Relaxed structures from a DFT study of these cases:
- (2,4-dimethylpentadienyl)(ethylcyclopentadienyl)ruthenium adsorbed on a full inhibitor layer of butanal (bound by butanal → C4H7O* + ½ H2; 3.8 per nm²) on bare Ru(0001)
- the reaction Ru(EtCp)(dmpd) → C14H19Ru* + H* (by C-H scission; Ru(EtCp)(dmpd) = (2,4-dimethylpentadienyl)(ethylcyclopentadienyl)ruthenium) at a full inhibitor layer of butanal (bound by butanal → C4H7O* + ½ H2; 3.8 per nm²) on bare Ru(0001)
- the reaction [C4H7O]* + Ru(EtCp)(dmpd) → dmpd* + [C4H7O]Ru(EtCp)* (Ru(EtCp)(dmpd) = (2,4-dimethylpentadienyl)(ethylcyclopentadienyl)ruthenium) at a full inhibitor layer of butanal (bound by butanal → C4H7O* + ½ H2; 3.8 per nm²) on bare Ru(0001)
- (2,4-dimethylpentadienyl)(ethylcyclopentadienyl)ruthenium adsorbed on a full inhibitor layer of butanal (bound by butanal → C4H7O* + ½ H2; 3.8 per nm²), less one molecule per cell, on bare Ru(0001)
- the reaction Ru(EtCp)(dmpd) → C14H19Ru* + H* (by C-H scission; Ru(EtCp)(dmpd) = (2,4-dimethylpentadienyl)(ethylcyclopentadienyl)ruthenium) at a full inhibitor layer of butanal (bound by butanal → C4H7O* + ½ H2; 3.8 per nm²), less one molecule per cell, on bare Ru(0001)

They can include metastable forms and reference structures, such as a clean host or a free molecule. Learned potentials proposed many of the starting structures, and made any amorphous part.

A slab (C34H55O5Ru101), relaxed in r2SCAN+rVV10 with the first 50 atoms held:
195
Lattice="13.485 0 0 -6.7425 11.6784 0 0 0 30" pbc="T T F"
Ru 0 1.557 6
Ru 2.697 1.557 6
Ru 5.394 1.557 6
Ru 8.091 1.557 6
Ru 10.788 1.557 6
Ru -1.349 3.893 6
Ru 1.348 3.893 6
Ru 4.045 3.893 6
Ru 6.742 3.893 6
Ru 9.439 3.893 6
Ru -2.697 6.229 6
Ru 0 6.229 6
Ru 2.697 6.229 6
Ru 5.394 6.229 6
Ru 8.091 6.229 6
Ru -4.046 8.564 6
Ru -1.349 8.564 6
Ru 1.348 8.564 6
Ru 4.045 8.564 6
Ru 6.742 8.564 6
Ru -5.394 10.9 6
Ru -2.697 10.9 6
Ru 0 10.9 6
Ru 2.697 10.9 6
Ru 5.394 10.9 6
Ru 1.348 0.779 8.126
Ru 4.045 0.779 8.126
Ru 6.742 0.779 8.126
Ru 9.439 0.779 8.126
Ru 12.136 0.779 8.126
Ru 0 3.114 8.126
Ru 2.697 3.114 8.126
Ru 5.394 3.114 8.126
Ru 8.091 3.114 8.126
Ru 10.788 3.114 8.126
Ru -1.349 5.45 8.126
Ru 1.348 5.45 8.126
Ru 4.045 5.45 8.126
Ru 6.742 5.45 8.126
Ru 9.439 5.45 8.126
Ru -2.697 7.786 8.126
Ru 0 7.786 8.126
Ru 2.697 7.786 8.126
Ru 5.394 7.786 8.126
Ru 8.091 7.786 8.126
Ru -4.046 10.121 8.126
Ru -1.349 10.121 8.126
Ru 1.348 10.121 8.126
Ru 4.045 10.121 8.126
Ru 6.742 10.121 8.126
Ru -0.006 1.555 10.246
Ru 2.692 1.56 10.25
Ru 8.08 1.563 10.238
Ru 10.796 1.551 10.216
Ru 4.032 3.877 10.249
Ru 9.432 3.886 10.242
Ru -0.002 6.224 10.238
Ru 5.407 6.221 10.248
Ru 8.079 6.239 10.233
Ru 6.744 8.542 10.247
Ru -1.359 8.566 10.236
Ru 4.043 8.56 10.243
Ru -2.7 10.893 10.243
Ru 2.687 10.888 10.23
Ru 5.383 10.895 10.231
Ru 5.387 1.537 10.261
Ru -1.35 3.883 10.265
Ru 1.359 3.885 10.257
Ru 6.745 3.9 10.264
Ru -2.701 6.232 10.268
Ru 2.69 6.229 10.269
Ru -4.056 8.558 10.267
Ru 1.34 8.555 10.259
Ru -5.407 10.883 10.257
Ru -0.018 10.909 10.253
Ru 9.394 0.739 12.327
Ru 1.331 0.751 12.285
Ru 6.754 0.778 12.305
Ru 12.137 0.78 12.259
Ru 2.733 3.108 12.334
Ru 5.422 3.113 12.276
Ru 8.152 3.123 12.307
Ru 10.726 3.118 12.3
Ru -1.313 5.44 12.286
Ru 4.024 5.44 12.264
Ru 1.283 5.464 12.317
Ru 9.419 5.464 12.291
Ru -0.008 7.778 12.289
Ru 2.698 7.79 12.31
Ru 8.076 7.774 12.325
Ru -4.094 10.083 12.291
Ru -1.334 10.115 12.323
Ru 1.344 10.117 12.269
Ru 6.667 10.112 12.323
Ru 4.096 10.162 12.267
Ru 3.975 0.78 12.395
Ru -0.064 3.078 12.392
Ru 6.687 5.375 12.417
Ru -2.712 7.761 12.396
Ru 5.316 7.758 12.422
H 8.032 6.234 13.361
H 1.563 0.845 14.145
O 9.349 2.876 14.115
O 0.082 5.364 14.096
H 3.174 8.644 14.082
O 5.291 10.039 14.079
C 2.649 0.461 14.158
H 5.287 3.474 14.172
C 5.77 4.502 14.2
C -1.414 8.379 14.221
C 8.371 0.626 14.26
H 7.363 1.118 14.299
H -0.443 7.775 14.275
C 4.046 7.946 14.286
O -1.281 9.693 14.328
H -4.221 9.954 14.325
C 9.461 1.55 14.353
O 3.048 2.822 14.357
C 0.275 4.066 14.421
H 4.906 5.146 14.436
C 5.257 8.711 14.387
C 3.499 1.577 14.46
C -0.766 3.13 14.548
H 1.287 10.152 14.461
H -1.782 3.529 14.562
C -2.608 7.696 14.61
H -2.115 5.598 14.727
H 1.251 3.83 14.844
H 10.329 1.255 14.947
H 3.173 6.069 14.935
H 12.502 1.022 15.02
H -3.352 8.378 15.015
C -4.015 10.863 14.952
C 1.698 11.013 15.041
H 4.359 1.406 15.116
H 6.019 8.399 15.104
H 2.748 10.768 15.232
C -2.616 6.362 15.319
H -2.995 10.717 15.31
C 6.692 4.402 15.389
H 9.829 6.034 15.418
H 6.88 6.523 15.431
C 3.658 6.954 15.365
C -0.558 1.939 15.452
H 0.515 1.754 15.554
H 6.23 2.353 15.708
H -6.062 10.851 15.671
H 1.774 7.935 15.776
C 7.193 5.614 15.939
H 4.545 6.608 15.906
C 6.89 3.147 16.055
C -5.046 10.814 16.076
H -0.163 11.253 16.102
H 7.884 2.788 16.282
C 2.669 7.622 16.322
C 0.89 11.086 16.332
H -0.867 6.59 16.578
C -1.943 6.43 16.691
H -4.942 9.895 16.656
C -1.16 2.192 16.834
H 11.255 2.409 16.766
H 3.108 8.509 16.787
H -4.914 11.663 16.752
H 0.964 10.155 16.898
H 7.989 0.228 16.96
H 3.477 2.126 16.951
H 3.197 4.741 17.032
H 2.353 6.939 17.113
H -2.096 5.498 17.242
C 7.858 5.768 17.19
H -0.681 3.051 17.309
H -2.341 7.248 17.297
H 8.836 3.828 17.448
H 8.934 7.61 17.391
H 7.175 7.808 17.423
H 12.454 1.323 17.485
Ru 6.154 4.529 17.535
H 5.724 1.104 17.654
C 7.998 7.162 17.738
C 3.916 4.65 17.835
H -2.382 11.659 17.795
C 8.274 4.62 17.927
C 3.822 2.073 17.987
C 4.787 0.911 18.176
C 4.371 3.41 18.367
H 4.417 6.768 18.376
C 4.567 5.711 18.532
H 2.922 1.901 18.592
H 8.031 7.146 18.829
H 8.584 4.812 18.952
H 5.021 0.758 19.231
C 5.327 3.697 19.386
C 5.443 5.124 19.492
H 5.843 2.971 19.996
H 6.07 5.657 20.19
